Computed properties of Ca2Os2SiGeC (Cm)

Ca2Os2SiGeC was modelled from Ca2Fe2Ge2C (C2/m; itself a constructed crystal) by replacing Fe by Os, then replacing 50% of the Ge by Si in an ordered pattern.

Method
Our DFT code relaxed the cell in r2SCAN, with our DFT code's soft PAW datasets, plane waves to 500 eV, Gaussian smearing of 0.1 eV. A copy was also relaxed with the hybrid HSE06 (our DFT code) and PBEsol (our DFT code).

Computing times, on virtual CPUs of a shared AMD EPYC server
Method | k-points | One run
r2SCAN (our DFT code) | 9×9×6 | 2.7 min on 1 CPU
PBEsol (our DFT code) | 9×9×6 | 88 s on 1 CPU
r2SCAN+SOC (our DFT code) | 9×9×6 | 3.6 min on 2 CPUs
SCAN+rVV10 (VASP) | 9×9×6 | not given
HSE06 (our DFT code) | 7×7×5 | 95 s on 4 CPUs
One run is the wall time to compute the 7-atom cell from scratch, at fixed geometry with those k-points, plus any analysis of its bands, orbitals and charges, which differs between methods.

The formation energy's elemental references include diamond-cubic C. HSE06 tends to make a metal's bands too wide and its moments too large, so a GGA is often nearer to measurement. The density of states is a broadened average over interpolated bands, and can be 20% or more from the value at the Fermi level itself.

Structure
The crystal is monoclinic (Cm). Its primitive cell in JSON:
{"lattice_angstrom": [[-2.0534, -3.5081, 4.2789], [2.0534, -3.5081, 4.2789], [0.0, 7.1322, -0.0607]], "species": ["C", "Ca", "Ca", "Os", "Os", "Si", "Ge"], "fractional": [[0.9975, 0.9975, 0.995], [0.4308, 0.4308, 0.7015], [0.5677, 0.5677, 0.2959], [0.1976, 0.1976, 0.0857], [0.7963, 0.7963, 0.9036], [0.1597, 0.1597, 0.7171], [0.8503, 0.8503, 0.3013]]}

Stability
At 0 K, r2SCAN finds no imaginary vibration at the zone centre.

Properties
Property | r2SCAN | HSE06 | PBEsol
Formation energy (eV/atom) | −0.546 | −0.471 | −0.460
Volume per atom (Å³) | 17.78 | 17.68 | 17.40
Bulk modulus (GPa) | n/a | 102 | 104
Density of states within 0.4 eV of E_F (states/eV per atom) | 0.33 | 0.27 | 0.36
Shear modulus (GPa) | n/a | 65 | 60
Debye temperature from elasticity (K) | n/a | 368 | 354

It has no band gap in r2SCAN. It has none in HSE06 either.